Relaxed structures: amorphous SiO2/HfO2 with an oxide layer of 50% Ag and 50% Nd

Each slab has the added oxide between SiO2 below and HfO2 above. Learned potentials melted, quenched and relaxed it. DFT then relaxed only its middle, for up to 12 steps.

A slab (Ag4Hf24Nd4O104Si24), relaxed in r2SCAN:
160
Lattice="10.5 0 0 0 10.5 0 0 0 29" pbc="T T F"
O 0.204 5.249 5.272
O 2.096 7.242 5.405
O 9.776 2.42 5.527
O 10 7.893 5.627
O 7.37 8.236 5.61
O 7.091 1.838 5.672
O 4.869 7.239 5.741
O 8.949 10.359 5.736
Si 0.604 6.722 5.892
Si 10.411 3.842 6.109
Si 8.625 1.405 6.158
Si 3.409 7.758 6.25
Si 8.78 8.806 6.209
O 4.255 3.054 6.277
O 3.461 9.398 6.274
Si 6.324 7.329 6.463
Si 5.748 2.313 6.56
O 1.421 3.504 6.692
O 7.015 5.874 6.652
O 9.135 4.276 7.021
O 5.224 0.851 7.081
Si 2.862 2.906 7.198
Si 3.783 0.12 7.305
O 2.651 1.291 7.268
O 6.499 3.457 7.432
Si 7.624 4.631 7.476
O 0.657 6.54 7.51
O 3.221 7.095 7.728
O 8.755 1.414 7.802
O 6.136 8.044 7.926
O 8.639 8.682 7.857
Si 1.826 6.92 8.551
O 3.176 3.6 8.657
Si 7.291 8.768 8.816
O 3.758 9.966 8.766
O 7.843 4.937 9.039
O 1.534 8.406 9.141
O 7.026 10.352 9.064
Si 8.208 0.947 9.226
O 2.09 5.842 9.689
Si 2.47 9.594 9.727
O 1.494 0.357 10.029
O 7.72 2.31 9.953
Si 2.786 4.408 10.02
O 9.357 0.217 10.066
Si 7.966 3.908 10.291
O 7.445 8.042 10.251
O 1.569 3.617 10.728
O 4.109 4.609 10.906
Si 0.17 0.394 10.98
O 9.417 4.067 11.01
O 6.719 4.191 11.225
O 2.952 9.066 11.185
Si 0.268 3.399 11.641
O 5.548 9.146 11.634
O 0.021 1.807 11.743
O 5.739 6.554 11.664
Si 6.633 7.913 11.681
Si 5.414 4.966 11.85
Ag 6.336 1.685 11.968
O 0.159 9.719 12.085
Si 4.127 9.47 12.27
O 4.047 0.586 12.478
O 7.501 8.128 13.005
O 2.828 2.78 13.126
O 0.519 4.004 13.14
O 5.375 4.415 13.318
Hf 1.473 9.095 13.457
O 3.534 8.695 13.567
Si 3.224 1.323 13.732
O 6.968 1.252 13.94
Si 2.067 4.005 13.911
O 2.694 5.454 13.939
O 1.916 0.382 13.999
Nd 8.443 10.157 14.154
Ag 6.202 6.99 14.584
O 0.138 8.454 14.658
O 4.16 1.43 15.012
O 9.954 1.254 15.124
Nd 5.794 3.076 15.095
O 1.772 3.525 15.425
Nd 9.72 3.95 15.379
O 8.245 5.828 15.771
Ag 4.582 9.604 15.763
O 5.373 5.525 16.009
O 0.443 5.811 15.973
O 8.155 8.915 16.048
Hf 9.665 7.302 16.134
O 7.771 2.925 16.153
Nd 2.904 5.809 16.291
Si 10.146 1.242 16.691
Ag 2.656 2.455 17.13
O 3.347 7.851 17.245
O 10.375 2.776 17.299
Hf 6.93 5.636 17.404
O 3.488 0.195 17.544
O 0.727 0.309 17.493
O 8.803 0.714 17.517
O 0.528 7.979 17.545
O 6.078 7.589 17.64
O 5.822 3.71 17.657
O 6.26 0.472 17.751
O 8.577 7.073 18.009
Hf 7.357 9.204 17.951
Hf 2.189 9.282 18.044
Hf 7.408 2.342 18.096
O 8.324 4.321 18.372
O 3.599 5.583 18.679
O 3.597 2.278 19.101
Hf 4.662 7.41 19.106
Hf 4.708 0.472 19.163
Hf 10.061 3.747 19.241
Hf 10.025 0.503 19.325
Hf 4.64 3.943 19.271
Hf 10.06 7.548 19.253
O 8.813 9.295 19.33
O 3.512 9.11 19.546
O 8.767 2.122 19.603
O 0.36 5.651 19.588
O 6.014 5.735 19.595
O 6.038 9.173 19.648
O 0.784 2.147 19.747
O 6.05 2.177 19.731
O 0.838 9.256 19.719
O 10.098 3.93 21.349
O 4.847 0.431 21.352
O 10.099 0.432 21.351
O 4.847 3.931 21.354
O 4.848 7.43 21.35
O 10.097 7.437 21.35
O 2.127 0.435 21.546
O 2.126 3.934 21.547
O 7.374 3.928 21.547
O 2.125 7.436 21.543
O 7.375 7.432 21.549
O 7.377 0.429 21.551
Hf 1.012 2.184 21.834
Hf 6.261 2.178 21.837
Hf 1.012 5.686 21.831
Hf 6.262 5.68 21.836
Hf 1.009 9.186 21.832
Hf 6.261 9.181 21.837
Hf 3.595 0.432 22.937
Hf 8.849 0.43 22.939
Hf 3.598 3.933 22.939
Hf 8.849 3.929 22.934
Hf 3.595 7.434 22.934
Hf 8.848 7.433 22.937
O 4.892 2.181 23.311
O 10.143 2.184 23.307
O 4.894 5.685 23.31
O 10.144 5.685 23.304
O 4.886 9.181 23.305
O 10.139 9.186 23.306
O 2.45 2.185 23.363
O 7.702 2.181 23.364
O 2.452 5.686 23.358
O 7.704 5.68 23.359
O 2.445 9.185 23.362
O 7.697 9.181 23.37

A slab (Ag4Hf24Nd4O104Si24), relaxed in r2SCAN:
160
Lattice="10.5 0 0 0 10.5 0 0 0 29" pbc="T T F"
O 7.592 0.254 5.32
O 5.003 0.852 5.31
O 8.409 8.034 5.325
O 10.147 10.115 5.546
O 2.281 0.068 5.596
O 7.334 5.437 5.697
O 4.732 4.597 5.76
Si 8.635 9.6 5.847
O 6.743 2.852 5.865
Si 6.46 1.243 5.98
O 2.041 4.934 6.033
Si 3.574 0.929 6.108
O 3.147 2.494 6.063
O 9.927 5.965 6.13
Si 8.407 6.592 6.155
Si 6.264 4.363 6.315
Si 3.355 4.049 6.448
Si 0.918 10.482 6.494
Si 0.693 5.272 6.901
O 0.814 1.424 7.217
O 8.428 9.501 7.457
O 3.861 0.274 7.584
O 6.341 0.931 7.572
O 0.218 3.897 7.566
O 7.872 6.981 7.647
O 0.94 9.397 7.698
O 5.873 8.886 7.763
O 6.105 4.55 7.947
O 3.555 4.084 8.074
O 1.153 6.205 8.129
Si 7.405 8.448 8.152
Si 5.293 10.36 8.225
Si 0.314 2.493 8.307
O 9.287 2.164 8.7
Si 4.897 4.13 8.987
Si 0.499 9.526 9.283
O 1.335 2.489 9.56
O 9.561 10.251 9.572
Si 0.938 6.484 9.704
O 7.666 8.504 9.707
O 5.285 2.769 9.769
O 0.464 8.026 9.876
O 5.229 10.346 9.853
Si 9.059 1.229 10.035
O 4.732 5.364 10.013
O 1.533 10.429 10.163
O 4.115 8.037 10.306
O 10.44 5.511 10.529
O 2.328 6.225 10.459
O 7.546 1.451 10.609
Si 1.289 1.429 10.817
Si 3.869 6.496 10.799
Si 6.269 2.408 11.03
O 7.485 6.27 11.032
Si 4.941 9.233 10.999
O 10.154 1.537 11.238
Si 7.685 7.878 11.184
O 6.779 3.81 11.607
O 6.224 8.494 11.7
O 2.327 1.698 11.973
Ag 3.336 3.896 12.017
Si 0.034 5.107 12.13
O 5.311 1.789 12.171
Si 7.493 5.125 12.185
O 8.778 8.312 12.226
O 4.145 6.302 12.354
O 4.29 9.869 12.356
O 1.046 3.961 12.544
O 9.013 4.675 12.562
Ag 0.683 8.611 12.883
O 0.253 6.43 13.082
Ag 8.893 10.413 13.064
Si 4.953 0.621 13.257
O 6.94 5.757 13.554
O 6.41 0.09 13.769
Ag 2.243 6.369 13.903
Nd 5.486 7.584 13.869
O 0.671 10.47 14.043
Nd 1.677 2.241 14.155
O 3.912 1.043 14.429
Nd 8.996 6.282 14.766
O 2.661 4.091 15.084
O 7.389 8.104 15.052
O 4.089 6.389 15.249
O 4.954 9.201 15.649
Hf 6.994 9.956 15.618
O 9.633 4.343 15.727
O 9.034 0.301 15.901
Si 3.716 4.925 15.931
Hf 0.497 9.968 15.929
O 10.196 8.05 16
O 5.126 4.12 16.056
O 1.809 1.08 16.309
O 5.877 1.037 16.482
Hf 3.873 0.386 16.588
O 2.348 9.229 17.077
Nd 4.156 7.702 17.293
O 3.125 5.545 17.364
O 8.416 6.054 17.42
O 7.817 2.598 17.456
Hf 5.705 2.906 17.451
O 7.704 9.343 17.525
Hf 9.376 4.008 17.62
O 3.788 2.149 17.739
Hf 9.303 7.86 17.85
Hf 8.836 0.885 17.918
O 10.349 9.802 18.109
O 10.375 2.086 18.246
O 0.766 4.368 18.212
O 4.822 9.882 18.279
O 5.778 4.389 18.719
O 5.84 7.384 18.712
Hf 1.911 2.398 18.77
O 0.482 7.31 18.779
Hf 1.913 5.724 19.024
Hf 1.601 9.18 19.032
Hf 7.071 5.767 19.116
Hf 6.496 9.264 19.159
O 2.343 0.535 19.417
O 2.917 7.606 19.429
O 7.869 0.392 19.545
O 8.48 4.374 19.497
O 2.841 3.998 19.594
O 8.182 7.686 19.575
O 1.65 2.311 21.168
O 6.899 2.315 21.179
O 1.647 5.815 21.172
O 6.894 5.817 21.185
O 1.646 9.306 21.168
O 6.893 9.31 21.181
O 4.179 2.31 21.369
O 9.426 2.312 21.373
O 4.177 5.811 21.366
O 9.423 5.812 21.373
O 4.175 9.308 21.374
O 9.422 9.308 21.377
Hf 3.065 0.559 21.651
Hf 8.314 0.56 21.663
Hf 3.063 4.06 21.651
Hf 8.311 4.061 21.666
Hf 3.06 7.559 21.654
Hf 8.307 7.56 21.667
Hf 0.404 2.308 22.756
Hf 5.648 2.309 22.763
Hf 0.398 5.809 22.759
Hf 5.643 5.809 22.766
Hf 0.402 9.306 22.758
Hf 5.647 9.308 22.766
O 1.696 0.557 23.122
O 6.943 0.562 23.134
O 1.697 4.056 23.125
O 6.943 4.057 23.14
O 1.697 7.562 23.132
O 6.943 7.564 23.145
O 4.501 0.561 23.185
O 9.757 0.56 23.185
O 4.5 4.062 23.182
O 9.756 4.062 23.187
O 4.5 7.556 23.185
O 9.754 7.557 23.189

A slab (Ag4Hf24Nd4O104Si24), relaxed in r2SCAN:
160
Lattice="10.5 0 0 0 10.5 0 0 0 29" pbc="T T F"
O 1.678 7.81 5.2
O 2.26 10.498 5.433
O 1.025 2.388 5.643
O 1.518 5.007 5.698
O 9.948 6.637 5.666
O 4.038 8.484 5.852
O 7.526 5.428 5.971
Si 1.042 6.544 5.982
Si 2.509 8.99 5.958
Si 2.102 1.363 6.308
O 3.497 2.172 6.298
O 5.216 6.1 6.333
O 5.747 3.474 6.373
Si 0.705 3.779 6.418
O 9.637 4.157 6.391
O 5.687 0.768 6.458
Si 9.001 5.64 6.52
Si 6.244 4.941 6.819
Si 4.978 2.168 6.913
Si 4.938 7.596 6.861
O 6.199 8.6 7.133
O 2.074 9.091 7.511
O 1.365 6.654 7.581
Si 6.011 10.142 7.599
O 1.629 1.094 7.857
O 0.963 3.523 8.02
O 8.922 6.267 8.012
O 4.189 7.248 8.229
O 7.383 0.137 8.267
O 9.574 1.588 8.316
O 6.573 4.87 8.426
Si 1.471 7.997 8.506
O 4.911 2.234 8.556
O 4.709 10.22 8.625
Si 0.591 2.062 8.66
O 10.448 8.305 8.933
Si 8.236 1.189 9.135
Si 9.31 7.205 9.285
O 7.532 2.611 9.494
Si 4.634 1.004 9.625
Si 3.736 7.006 9.729
Si 6.848 4.049 9.834
O 3.484 5.402 9.817
O 8.082 8.122 9.835
O 2.307 7.769 9.869
O 3.075 0.864 10.023
O 0.782 1.981 10.272
O 8.526 0.303 10.486
O 9.917 6.305 10.51
O 5.482 4.009 10.75
O 4.805 7.578 10.769
O 5.531 1.16 10.876
O 7.889 4.773 10.868
Si 2.21 1.712 11.015
Si 3.941 4.441 11.021
Si 8.114 9.269 11.007
O 2.883 3.183 11.274
Si 9.256 5.284 11.626
O 6.619 9.284 11.639
Si 5.204 8.543 12.021
Ag 9.419 2.046 12.099
O 10.306 4.132 12.054
O 9.281 8.957 12.068
O 3.964 9.592 12.306
O 1.97 0.931 12.409
O 3.694 5.249 12.383
Ag 6.645 1.395 12.566
O 9.01 6.206 12.964
Si 2.732 10.173 13.213
O 5.449 7.663 13.319
Hf 10.424 7.817 13.255
Nd 1.787 4.218 13.431
O 1.646 9.001 13.565
O 8.219 1.572 14.015
Nd 5.332 5.423 14.012
O 1.032 6.251 14.122
O 3.857 3.453 14.46
O 7.234 4.082 14.454
O 3.335 0.35 14.559
Ag 8.737 10.082 14.714
O 9.66 8.134 14.964
Si 7.84 2.732 15.126
Ag 4.989 8.975 15.137
O 1.432 2.741 15.267
Nd 8.774 5.816 15.438
O 4.053 6.606 15.608
O 6.73 6.717 15.616
Hf 3.314 2.082 15.72
O 9.225 3.315 15.826
Nd 1.912 7.436 15.995
O 6.904 1.93 16.181
O 4.285 0.342 17.015
Hf 0.332 2.63 16.972
O 4.603 2.914 17.072
O 0.135 6.359 17.068
Hf 5.498 6.381 17.116
O 1.621 9.299 17.434
O 6.755 4.839 17.47
O 9.98 0.893 17.552
Hf 5.855 1.417 17.809
O 2.28 2.359 17.754
O 3.636 5.346 17.837
O 7.475 10.344 17.823
O 3.878 7.94 18.096
O 0.027 3.99 18.232
Si 8.633 0.862 18.416
O 6.393 7.573 18.407
Hf 3.491 9.838 18.54
O 7.859 2.236 18.735
Hf 3.597 3.552 18.778
Hf 0.017 5.812 18.961
O 9.241 7.916 19.009
Hf 0.427 9.152 19.039
Hf 7.026 4.106 19.247
O 5.372 2.685 19.347
Hf 7.466 8.825 19.258
Hf 3.349 6.553 19.434
O 1.474 7.445 19.385
O 5.292 10.316 19.47
O 2.003 5.028 19.715
O 8.692 5.197 19.72
O 1.915 10.358 19.736
O 9.053 10.435 19.705
O 5.221 5.3 19.759
O 0.101 3.782 21.371
O 3.599 3.78 21.367
O 7.101 3.78 21.369
O 0.101 9.036 21.355
O 3.601 9.03 21.356
O 7.098 9.033 21.357
O 0.1 1.061 21.552
O 3.6 1.056 21.551
O 7.1 1.057 21.555
O 0.101 6.307 21.551
O 3.601 6.304 21.562
O 7.101 6.305 21.56
Hf 1.849 10.442 21.838
Hf 5.349 10.441 21.837
Hf 8.85 10.443 21.837
Hf 1.849 5.19 21.851
Hf 5.35 5.19 21.852
Hf 8.851 5.189 21.853
Hf 3.6 2.522 22.947
Hf 7.1 2.522 22.949
Hf 0.101 7.777 22.938
Hf 3.601 7.779 22.943
Hf 7.101 7.779 22.943
Hf 0.101 2.523 22.951
O 1.851 3.816 23.323
O 5.349 3.816 23.322
O 8.849 3.815 23.325
O 1.849 9.068 23.309
O 5.348 9.069 23.31
O 8.847 9.069 23.306
O 1.85 1.373 23.369
O 5.348 1.374 23.367
O 8.85 1.374 23.371
O 1.846 6.628 23.373
O 5.351 6.629 23.376
O 8.854 6.63 23.373

A slab (Ag4Hf24Nd4O104Si24), relaxed in r2SCAN:
160
Lattice="10.5 0 0 0 10.5 0 0 0 29" pbc="T T F"
O 0.426 2.668 5.209
O 3.056 2.138 5.332
O 5.72 2.302 5.274
O 8.345 2.953 5.362
O 6.562 4.777 5.84
Si 6.883 3.196 5.97
Si 4.426 1.811 6.123
Si 9.728 3.36 6.07
Si 1.737 2.535 6.165
O 10.031 4.957 6.195
O 4.343 6.039 6.165
O 3.531 8.483 6.243
O 1.696 6.511 6.343
O 4.562 0.267 6.499
Si 3.181 6.99 6.745
O 1.871 3.975 6.934
Si 5.746 5.693 6.889
Si 0.891 5.282 7.035
O 1.403 1.349 7.242
O 6.633 6.939 7.377
Si 4.098 9.515 7.366
O 4.299 2.592 7.546
O 6.863 2.815 7.564
O 9.836 2.84 7.624
O 9.449 0.381 8.099
Si 0.095 1.511 8.197
O 5.412 4.876 8.25
O 5.341 8.984 8.255
Si 5.512 3.273 8.365
O 3.284 7.019 8.379
O 7.892 8.933 8.427
O 2.936 9.624 8.517
O 0.522 5.616 8.574
Si 6.588 8.017 8.581
Si 8.434 10.231 9.175
O 7.162 0.662 9.486
O 0.949 0.837 9.55
Si 2.063 10.139 9.819
O 5.623 2.754 9.871
Si 2.68 7.344 9.879
O 6.554 7.196 9.959
O 1.605 8.574 10.136
Ag 7.731 5.041 10.219
Si 0.576 5.386 10.18
Si 6.912 1.905 10.485
O 8.201 2.881 10.557
O 0.447 3.87 10.57
O 1.986 6.065 10.579
O 9.117 9.863 10.596
O 4.032 7.561 10.723
O 9.856 6.236 10.998
Si 5.414 6.807 11.083
O 2.914 0.097 11.158
O 5.478 5.258 11.383
O 6.442 1.524 11.954
Si 9.317 9.812 12.193
Nd 9.772 3.129 12.302
O 5.877 7.663 12.361
Si 9.819 6.886 12.523
O 10.255 8.482 12.5
Si 3.215 0.139 12.763
O 9.78 0.733 12.789
Nd 5.817 3.541 12.897
O 7.913 9.474 13.016
O 3.814 1.645 13.169
O 8.309 6.924 13.163
O 4.34 9.568 13.262
O 1.411 2.731 13.389
O 0.232 5.922 13.444
O 7.931 3.989 13.517
Si 4.977 8.128 13.595
O 1.93 10.364 13.697
O 3.641 4.159 13.773
Si 2.879 2.71 14.024
O 3.839 7.032 14.023
Si 7.755 8.191 14.049
Ag 6.994 0.744 14.056
O 6.218 8.264 14.669
Ag 1.571 8.479 14.671
Si 3.9 5.514 14.762
Nd 0.391 1.184 14.886
O 10.04 3.393 14.915
O 6.316 2.536 15.101
O 5.411 5.318 15.209
Hf 0.447 5.135 15.329
O 8.698 8.444 15.316
Hf 8.082 3.668 15.509
O 2.708 2.224 15.578
O 2.522 5.442 15.607
O 9.039 5.593 16.031
O 0.764 7.09 16.123
O 8.621 1.736 16.234
Ag 5.687 6.791 16.873
Hf 9.43 7.498 16.92
Nd 6.101 1.574 17.119
O 0.788 1.148 17.153
O 0.731 4.642 17.385
O 10.205 9.382 17.42
O 4.042 0.137 17.476
O 7.27 3.871 17.471
Hf 2.68 1.606 17.615
O 7.51 10.307 17.703
O 3.812 5.626 17.829
Hf 1.976 6.328 17.773
Hf 9.372 0.79 17.861
O 4.392 2.77 17.965
O 7.883 7.192 18.304
O 2.491 8.176 18.461
O 0.148 7.174 18.661
O 5.476 8.134 18.675
Hf 7.471 5.214 18.86
O 9.577 2.347 19.019
O 2.155 2.821 19.118
Hf 4.004 9.414 19.086
Hf 0.348 3.81 19.21
Hf 3.859 4.233 19.182
Hf 0.643 9.001 19.191
Hf 7.185 9.087 19.193
O 2.174 10.466 19.57
O 5.688 5.104 19.703
O 9.249 5.077 19.68
O 2.063 5.311 19.659
O 9.254 10.071 19.655
O 5.727 10.47 19.704
O 0.442 3.963 21.316
O 3.945 3.963 21.313
O 7.452 3.961 21.317
O 0.442 9.214 21.306
O 3.943 9.215 21.306
O 7.447 9.21 21.308
O 0.442 1.241 21.5
O 3.946 1.241 21.502
O 7.445 1.238 21.498
O 0.44 6.488 21.508
O 3.942 6.487 21.51
O 7.445 6.487 21.509
Hf 2.192 0.127 21.786
Hf 5.694 0.124 21.79
Hf 9.193 0.12 21.786
Hf 2.19 5.373 21.799
Hf 5.693 5.375 21.8
Hf 9.192 5.37 21.803
Hf 0.442 2.706 22.896
Hf 3.945 2.71 22.895
Hf 7.446 2.703 22.895
Hf 0.441 7.962 22.892
Hf 3.941 7.963 22.893
Hf 7.443 7.96 22.895
O 2.193 1.559 23.315
O 5.697 1.559 23.318
O 9.191 1.554 23.316
O 2.195 4 23.27
O 5.692 4.001 23.27
O 9.194 3.998 23.278
O 2.19 6.813 23.323
O 5.692 6.815 23.322
O 9.191 6.811 23.326
O 2.189 9.254 23.259
O 5.689 9.255 23.265
O 9.193 9.253 23.264

A slab (Ag4Hf24Nd4O104Si24), relaxed in r2SCAN:
160
Lattice="10.5 0 0 0 10.5 0 0 0 29" pbc="T T F"
O 8.34 2.939 5.214
O 9.342 5.638 5.453
O 2.795 9.296 5.644
O 4.373 0.968 5.802
O 0.444 3.66 5.812
O 0.24 7.899 5.777
Si 9.357 4.074 5.9
O 2.63 5.498 5.918
O 7.881 7.636 6.174
O 5.598 9.187 6.224
O 5.832 3.13 6.342
Si 9.432 7.019 6.321
Si 4.148 9.952 6.349
O 2.979 3.093 6.419
Si 1.805 4.212 6.544
O 5.072 6.774 6.512
Si 1.552 8.604 6.517
Si 7.42 2.819 6.622
Si 4.413 2.364 6.65
Si 6.339 7.835 6.788
Si 3.541 6.37 6.967
O 8.438 3.956 7.298
O 2.469 7.542 7.381
O 0.802 9.751 7.38
O 7.462 1.465 7.555
O 9.897 6.681 7.861
O 3.784 10.035 7.942
O 1.189 4.68 8.001
O 4.423 2.023 8.239
O 3.766 5.393 8.241
O 6.7 7.83 8.366
Si 0.62 0.262 8.62
O 9.77 1.144 8.606
O 1.883 1.278 8.62
Si 3.447 0.871 8.803
Si 0.252 5.694 8.862
Si 8.202 1.289 9.01
O 5.868 4.174 9.551
Si 4.619 5.185 9.586
O 9.706 4.869 9.784
O 7.728 10.484 9.815
Si 6.554 7.45 9.921
O 7.787 2.487 9.989
O 1.306 6.301 9.964
O 0.585 9.821 9.95
O 5.196 6.594 10.132
O 7.916 6.665 10.206
O 3.665 0.793 10.383
O 3.441 4.606 10.575
Si 6.714 3.423 10.75
Si 8.754 5.526 10.923
O 6.556 8.63 11.015
Si 2.185 5.586 11.116
Si 7.608 9.826 11.29
Si 0.188 9.931 11.514
O 7.71 4.453 11.553
O 9.127 9.379 11.715
O 5.673 2.866 11.823
O 0.202 1.039 11.878
Nd 3.387 2.328 11.974
O 9.66 6.062 12.139
O 2.908 6.629 12.102
O 1.546 4.496 12.176
O 6.977 0.224 12.497
O 1.193 9.176 12.527
O 4.362 0.792 13.446
Si 0.277 1.404 13.484
Hf 10.259 4.799 13.574
Si 5.828 0.127 13.675
O 10.155 2.866 13.748
O 1.888 1.449 13.831
Hf 2.954 5.499 13.763
Ag 10.288 7.964 13.791
O 5.45 9.057 13.864
Ag 6.062 3.314 14.083
O 3.649 3.7 14.131
Nd 2.872 9.634 14.206
O 10.013 0.298 14.332
O 1.212 5.638 14.631
O 8.863 5.335 14.798
O 3.871 6.909 14.771
O 6.462 0.969 14.98
O 7.482 8.091 15.333
Hf 5.475 7.784 15.554
Nd 8.418 10.141 15.708
Nd 2.728 2.306 15.988
O 6.458 5.739 16.075
O 10.052 8.244 16.068
O 4.434 9.383 16.082
O 1.809 0.065 16.212
Hf 8.531 6.625 16.213
Ag 2.444 6.192 16.63
O 4.85 3.574 16.815
O 7.35 3.336 17.021
Si 6.185 4.512 17.103
Hf 5.965 1.672 17.152
O 1.704 4.054 17.162
Hf 0.701 9.319 17.308
O 10.09 5.922 17.397
O 6.731 10.334 17.446
O 2.599 8.214 17.538
O 4.143 1.041 17.639
O 5.213 7.516 17.638
O 9.48 10.332 17.759
Si 0.438 4.637 18.047
Hf 4.529 9.455 18.109
O 7.864 7.093 18.158
O 9.885 3.464 18.262
O 6.363 4.942 18.671
O 6.586 1.85 19.011
Ag 3.492 3.807 19.002
O 0.654 8.221 19.052
Hf 8.096 3.393 19.196
O 1.043 5.54 19.298
Hf 9.561 6.991 19.276
Hf 2.434 7.175 19.336
Hf 7.852 10.453 19.262
Hf 6.064 6.992 19.381
O 6.134 9.017 19.493
O 4.043 5.911 19.677
O 3.585 8.778 19.807
O 8.887 1.668 19.862
O 8.825 5.237 19.896
O 8.83 8.794 19.896
O 7.62 0.07 21.448
O 7.621 3.569 21.448
O 7.622 7.068 21.448
O 2.369 0.071 21.458
O 2.369 3.569 21.457
O 2.371 7.068 21.459
O 10.147 0.064 21.649
O 10.148 3.566 21.648
O 10.149 7.066 21.646
O 4.895 0.065 21.653
O 4.895 3.564 21.653
O 4.896 7.064 21.651
Hf 3.782 1.815 21.945
Hf 9.034 1.815 21.933
Hf 3.782 5.314 21.944
Hf 9.034 5.315 21.932
Hf 3.784 8.814 21.943
Hf 9.035 8.814 21.932
Hf 1.117 0.064 23.041
Hf 6.371 0.063 23.035
Hf 1.117 3.564 23.041
Hf 6.372 3.564 23.035
Hf 1.117 7.064 23.04
Hf 6.371 7.063 23.034
O 2.412 1.818 23.417
O 7.664 1.817 23.405
O 2.412 5.315 23.416
O 7.664 5.316 23.403
O 2.412 8.817 23.414
O 7.663 8.816 23.402
O 5.225 1.814 23.466
O 10.471 1.815 23.461
O 5.224 5.314 23.465
O 10.47 5.316 23.462
O 5.224 8.813 23.466
O 10.47 8.813 23.462

A slab (Ag4Hf24Nd4O104Si24), relaxed in r2SCAN:
160
Lattice="10.5 0 0 0 10.5 0 0 0 29" pbc="T T F"
O 6.88 1.986 5.28
O 9.453 3.037 5.269
O 0.9 5.006 5.373
O 8.8 5.603 5.494
O 7.811 8.13 5.515
O 8.746 0.333 5.653
O 3.539 5.602 5.671
O 6.226 5.941 5.773
O 4.389 0.881 5.932
Si 8.409 1.913 5.855
Si 9.922 4.499 5.889
O 1.839 7.519 5.883
O 4.967 3.49 5.978
Si 2.026 5.938 6.137
Si 7.684 6.596 6.116
Si 5.539 1.998 6.202
O 10.185 8.838 6.202
O 2.057 10.131 6.184
Si 4.941 5.082 6.289
Si 8.664 9.329 6.263
Si 1.22 8.806 6.626
Si 3.386 0.126 6.973
O 8.416 2.32 7.427
O 10.035 4.465 7.518
O 5.978 1.661 7.748
O 1.813 5.718 7.737
O 7.998 6.759 7.73
O 3.985 9.291 7.659
O 8.048 9.364 7.783
O 4.933 5.23 7.893
O 3.024 1.074 8.217
O 1.264 8.725 8.248
O 1.68 3.224 8.315
Si 0.859 4.606 8.432
O 5.887 7.891 8.442
Si 7.259 2.281 8.542
Si 7.469 8.053 8.582
Si 4.512 8.521 8.96
Si 2.761 2.359 9.146
O 6.728 3.719 9.129
Si 5.206 4.346 9.206
O 4.165 3.138 9.307
O 3.32 7.581 9.495
O 7.812 1.338 9.726
Si 1.846 8.307 9.697
O 0.544 4.825 9.977
O 7.641 8.476 10.146
O 5.082 9.467 10.188
O 0.768 7.356 10.384
O 4.981 5.242 10.547
O 2.135 9.584 10.622
O 2.271 2.087 10.675
O 8.964 6.177 10.906
Si 0.067 6.02 10.979
Si 6.42 9.101 11.036
Ag 0.436 0.082 11.213
Si 7.827 1.201 11.337
Ag 7.957 4.444 11.525
O 6.91 10.428 11.804
O 9.268 1.018 12.013
O 7.131 2.48 11.979
Si 4.509 4.964 12.076
O 6.051 7.999 12.135
Si 2.668 2.439 12.247
O 3.138 4.079 12.252
Ag 3.355 9.75 12.448
O 0.572 5.797 12.48
O 4.062 1.628 12.602
Ag 8.751 7.26 12.792
O 5.722 4.319 12.874
O 4.2 6.387 12.88
O 1.436 2.069 13.215
Hf 5.714 2.442 13.507
Si 5.292 7.528 13.487
Nd 2.02 6.17 14.096
Nd 9.889 1.346 14.206
O 4.413 8.659 14.209
O 6.54 6.953 14.337
O 7.253 2.11 14.806
O 4.563 3.1 14.939
O 9.151 7.349 15.056
O 9.946 9.879 15.228
O 1.31 7.961 15.301
O 1.879 4.311 15.397
O 7.831 5.043 15.518
Si 7.68 6.652 15.486
O 3.866 6.308 15.785
Si 10.307 8.401 15.757
O 9.564 2.871 16.066
Hf 3.983 4.401 16.203
Hf 7.565 3.307 16.4
Nd 3.803 8.55 16.58
Hf 0.906 3.253 16.787
O 7.211 7.345 16.824
O 5.725 4.084 17.248
O 1.047 1.372 17.433
O 10.244 8.134 17.386
O 2.846 3.534 17.583
O 6.818 1.348 17.878
O 4.022 10.498 18.091
O 2.482 7.751 18.306
O 8.005 4.142 18.358
O 0.57 4.369 18.412
O 5.143 7.986 18.488
Nd 7.566 7.876 18.898
O 9.464 10.067 19.107
Hf 5.153 1.001 19.183
O 4.223 5.437 19.249
Hf 0.619 7.789 19.155
Hf 0.641 0.837 19.27
Hf 5.991 4.254 19.251
Hf 8.081 0.962 19.384
Hf 2.62 4.13 19.422
O 9.605 2.267 19.523
O 4.372 2.848 19.503
O 9.542 6.468 19.487
Hf 9.487 4.466 19.596
Hf 3.867 7.318 19.689
O 1.443 9.538 19.949
O 6.712 9.96 19.905
O 1.699 2.457 20.029
O 6.783 5.977 19.998
O 1.8 6.1 20.017
O 6.84 2.535 20.076
O 0.152 0.822 21.586
O 5.403 0.825 21.59
O 0.151 4.318 21.582
O 5.402 4.322 21.59
O 0.15 7.821 21.582
O 5.402 7.822 21.589
O 2.683 0.821 21.78
O 7.932 0.827 21.784
O 2.682 4.324 21.777
O 7.931 4.325 21.783
O 2.681 7.822 21.782
O 7.931 7.826 21.789
Hf 1.567 2.572 22.063
Hf 6.816 2.575 22.073
Hf 1.569 6.071 22.064
Hf 6.819 6.075 22.074
Hf 1.569 9.572 22.065
Hf 6.82 9.576 22.072
Hf 4.155 0.822 23.172
Hf 9.406 0.824 23.172
Hf 4.153 4.322 23.173
Hf 9.407 4.322 23.171
Hf 4.155 7.821 23.174
Hf 9.409 7.822 23.173
O 0.204 2.573 23.542
O 5.452 2.572 23.549
O 0.205 6.07 23.539
O 5.453 6.074 23.548
O 0.205 9.567 23.541
O 5.453 9.572 23.545
O 3.01 2.575 23.589
O 8.261 2.576 23.597
O 3.01 6.072 23.594
O 8.263 6.073 23.6
O 3.01 9.573 23.595
O 8.263 9.578 23.599
